Relaxed structures: Fd-3m Bi2Ir2O7(111) on Pnma TiSi(001)

1 cell of Bi2Ir2O7(111) on 2 of TiSi(001), with [1-10] along [010]; the film is strained by +3.0% and −0.5% in the plane and −0.9% along its normal. The learned potential PET-MAD placed the film on the substrate, for up to three pairs of terminations. DFT then relaxed up to 6 Å on each side of the interface, with the rest of the substrate held and the rest of the film rigid, and the same atoms of each slab alone.

The interface (8 Bi, 8 Ir, 28 O, 20 Si and 20 Ti atoms), relaxed in r2SCAN+rVV10:
84
Lattice="-7.2539 0 0 -3.6269 -6.4998 0 0 0 35.84" pbc="T T F"
Si -8.162 -6.284 6.621
Si -4.535 -6.284 6.621
Ti -6.35 -4.592 6.719
Ti -2.723 -4.592 6.719
Si -8.163 -2.946 7.545
Si -4.536 -2.946 7.545
Ti -6.349 -1.117 7.781
Ti -2.722 -1.117 7.781
Ti -8.162 -5.337 9.069
Ti -4.535 -5.337 9.069
Si -6.348 -3.519 9.103
Si -2.721 -3.519 9.103
Ti -8.161 -2.097 10.228
Ti -4.534 -2.097 10.228
Si -6.348 -0.286 10.18
Si -2.721 -0.286 10.18
Ti -6.347 -4.393 11.516
Ti -2.72 -4.393 11.516
Si -8.161 -6.214 11.599
Si -4.534 -6.214 11.599
Si -8.161 -2.964 12.649
Si -4.534 -2.964 12.649
Ti -6.351 -1.154 12.716
Ti -2.716 -1.154 12.716
Ti -8.163 -5.35 14.011
Ti -4.535 -5.317 13.987
Si -6.353 -3.54 14.147
Si -2.717 -3.54 14.147
Si -6.39 -0.236 15.107
Si -2.683 -0.234 15.106
Ti -8.164 -2.068 15.187
Ti -4.535 -2.019 15.155
Si -8.164 -6.29 16.509
Si -4.537 -6.177 16.6
Ti -6.389 -4.455 16.735
Ti -2.686 -4.459 16.735
Si -4.535 -3.003 17.387
Si -8.167 -2.995 17.576
Ti -6.483 -1.212 17.604
Ti -2.59 -1.211 17.601
O -6.135 -5.055 18.839
O -2.957 -5.059 18.844
O -4.551 -2.356 18.967
Ir -4.548 -6.317 19.222
Ir -6.434 -3.135 19.363
Ir -2.664 -3.14 19.36
Bi -8.17 -6.07 19.455
O -6.639 -1.075 19.593
O -2.457 -1.078 19.591
O -8.176 -3.855 20.006
O -4.603 -5.898 21.29
O -3.045 -3.253 21.375
O -6.027 -3.207 21.378
O -8.139 -6.211 21.594
Ir -4.548 -4.147 22.326
Bi -8.306 -4.126 22.516
Bi -6.235 -1.014 22.503
Bi -2.629 -0.712 22.468
O -8.136 -1.958 23.105
O -6.022 -5.061 23.359
O -3.071 -5.063 23.354
O -4.557 -2.376 23.37
O -8.175 -4.521 24.873
O -6.028 -0.689 24.87
O -3.054 -0.68 24.865
Ir -9.99 -5.229 25.34
Ir -6.356 -5.229 25.345
Ir -4.538 -1.98 25.345
Bi -8.168 -2.016 25.437
O -4.55 -5.927 25.841
O -3.05 -3.28 25.834
O -6.027 -3.265 25.851
O -6.687 -5.484 27.266
O -9.625 -5.392 27.273
O -4.583 -1.569 27.282
O -8.143 -1.97 27.616
Ir -8.165 -6.32 28.329
Bi -4.781 -6.265 28.349
Bi -2.606 -3.378 28.383
Bi -6.159 -2.826 28.385
O -4.522 -4.198 29.093
O -8.225 -4.62 29.242
O -5.991 -0.71 29.217
O -3.053 -0.601 29.246

The strained slab of Fd-3m Bi2Ir2O7(111) alone (8 Bi, 8 Ir and 28 O atoms), relaxed in r2SCAN+rVV10:
44
Lattice="-7.2539 0 0 -3.6269 -6.4998 0 0 0 24" pbc="T T F"
O -6.011 -5.044 7.02
O -3.082 -5.04 7.027
O -4.55 -2.448 6.958
Bi -8.185 -6.338 7.159
Ir -4.546 -6.269 7.483
Ir -6.3 -3.141 7.467
Ir -2.796 -3.132 7.469
O -6.634 -1.115 7.84
O -2.453 -1.113 7.843
O -8.176 -3.832 7.864
O -8.173 -6.302 9.25
O -4.547 -6.005 9.387
O -6.076 -3.27 9.376
O -3.018 -3.266 9.376
Bi -8.169 -4.206 10.265
Ir -4.545 -4.193 10.287
Bi -6.343 -0.93 10.284
Bi -2.754 -0.939 10.28
O -8.175 -2.041 10.884
O -6.051 -5.08 11.256
O -3.058 -5.116 11.251
O -4.528 -2.427 11.257
O -8.179 -4.574 12.745
O -6.032 -0.743 12.742
O -3.058 -0.733 12.738
Ir -9.994 -5.282 13.213
Ir -6.36 -5.282 13.218
Ir -4.542 -2.033 13.218
Bi -8.172 -2.069 13.31
O -4.553 -5.98 13.714
O -6.03 -3.319 13.723
O -3.054 -3.333 13.707
O -6.691 -5.537 15.139
O -9.629 -5.445 15.146
O -4.587 -1.622 15.154
O -8.147 -2.024 15.489
Ir -8.168 -6.373 16.202
Bi -4.785 -6.318 16.222
Bi -2.61 -3.431 16.256
Bi -6.163 -2.879 16.258
O -4.526 -4.251 16.966
O -8.229 -4.673 17.115
O -5.995 -0.763 17.09
O -3.057 -0.654 17.119

The interface (8 Bi, 8 Ir, 28 O, 20 Si and 20 Ti atoms), relaxed in r2SCAN+rVV10:
84
Lattice="-7.2539 0 0 -3.6269 -6.4998 0 0 0 38.4" pbc="T T F"
Si -8.162 -6.284 7.63
Si -4.535 -6.284 7.63
Ti -6.35 -4.592 7.728
Ti -2.723 -4.592 7.728
Si -8.163 -2.946 8.555
Si -4.536 -2.946 8.555
Ti -6.349 -1.117 8.79
Ti -2.722 -1.117 8.79
Ti -8.162 -5.337 10.078
Ti -4.535 -5.337 10.078
Si -6.348 -3.519 10.113
Si -2.721 -3.519 10.113
Ti -8.161 -2.097 11.238
Ti -4.534 -2.097 11.238
Si -6.348 -0.286 11.189
Si -2.721 -0.286 11.189
Ti -6.347 -4.393 12.526
Ti -2.72 -4.393 12.526
Si -8.161 -6.214 12.608
Si -4.534 -6.214 12.608
Si -8.161 -2.964 13.658
Si -4.534 -2.964 13.658
Ti -2.72 -1.154 13.738
Ti -6.347 -1.149 13.748
Ti -8.163 -5.358 15.049
Ti -4.533 -5.358 15.049
Si -6.348 -3.527 15.082
Si -2.721 -3.533 15.082
Si -6.348 -0.301 16.177
Si -2.721 -0.298 16.157
Ti -8.164 -2.135 16.261
Ti -4.534 -2.135 16.262
Ti -6.345 -4.382 17.426
Ti -2.717 -4.355 17.454
Si -8.168 -6.209 17.672
Si -4.524 -6.208 17.672
Ti -2.718 -1.298 18.65
Ti -6.345 -1.285 18.741
Si -8.143 -3.175 18.826
Si -4.547 -3.176 18.826
O -2.72 -0.739 20.398
O -7.899 -3.565 20.464
O -4.792 -3.567 20.463
O -6.348 -0.773 20.51
Ir -6.345 -2.627 21.459
Bi -8.107 -5.963 21.633
Bi -4.584 -5.965 21.629
Bi -2.719 -2.667 21.693
O -9.975 -4.952 22.25
O -6.345 -4.425 22.456
O -7.876 -1.706 22.457
O -4.813 -1.704 22.454
O -7.831 -6.09 23.915
O -4.857 -6.091 23.917
O -2.718 -2.291 23.972
Ir -6.346 -4.781 24.454
Bi -2.73 -4.783 24.538
Ir -4.544 -1.556 24.464
Ir -0.891 -1.559 24.466
O -7.837 -3.512 24.942
O -4.845 -3.516 24.936
O -6.345 -0.819 24.951
O -6.344 -5.201 26.431
O -4.223 -1.37 26.434
O -1.201 -1.369 26.437
O -2.718 -4.787 26.831
Bi -8.117 -3.705 27.447
Bi -6.345 -0.5 27.364
Ir -2.711 -0.467 27.43
Bi -4.564 -3.695 27.456
O -2.713 -2.267 28.348
O -7.851 -6.045 28.365
O -4.819 -6.049 28.358
O -6.35 -2.529 28.495
O -8.432 -3.885 29.885
O -4.247 -3.894 29.86
O -6.345 -0.133 29.954
Ir -8.075 -5.897 30.281
Ir -4.607 -5.883 30.273
Ir -2.725 -2.573 30.25
Bi -6.39 -2.385 30.592
O -4.186 -1.318 30.721
O -1.246 -1.317 30.71
O -6.341 -5.242 30.81

The strained slab of Fd-3m Bi2Ir2O7(111) alone (8 Bi, 8 Ir and 28 O atoms), relaxed in r2SCAN+rVV10:
44
Lattice="-7.2539 0 0 -3.6269 -6.4998 0 0 0 24" pbc="T T F"
O -7.782 -3.556 6.9
O -4.874 -3.432 6.872
O -6.412 -0.979 6.877
O -2.697 -0.508 7.096
Bi -4.401 -6.218 7.779
Bi -7.969 -5.67 7.772
Ir -6.351 -2.664 7.821
Bi -2.977 -2.608 7.761
O -2.694 -4.774 8.597
O -6.373 -4.428 8.839
O -4.849 -1.796 8.842
O -7.814 -1.737 8.851
O -7.82 -6.114 10.272
O -4.855 -6.127 10.285
O -2.723 -2.281 10.274
Bi -2.716 -4.758 10.726
Ir -6.34 -4.831 10.773
Ir -4.532 -1.572 10.774
Ir -0.903 -1.572 10.781
O -7.82 -3.533 11.241
O -4.86 -3.521 11.233
O -6.346 -0.883 11.264
O -6.347 -5.218 12.74
O -4.226 -1.387 12.743
O -1.203 -1.386 12.747
O -2.721 -4.804 13.14
Bi -6.348 -0.517 13.673
Ir -2.714 -0.484 13.739
Bi -8.12 -3.722 13.757
Bi -4.567 -3.712 13.765
O -7.854 -6.062 14.674
O -4.822 -6.067 14.667
O -2.716 -2.284 14.657
O -6.352 -2.546 14.805
O -8.435 -3.902 16.195
O -4.25 -3.911 16.169
O -6.347 -0.15 16.264
Ir -8.078 -5.915 16.591
Ir -4.61 -5.901 16.583
Ir -2.727 -2.59 16.56
Bi -6.393 -2.402 16.901
O -4.189 -1.335 17.031
O -1.248 -1.334 17.019
O -6.344 -5.259 17.119
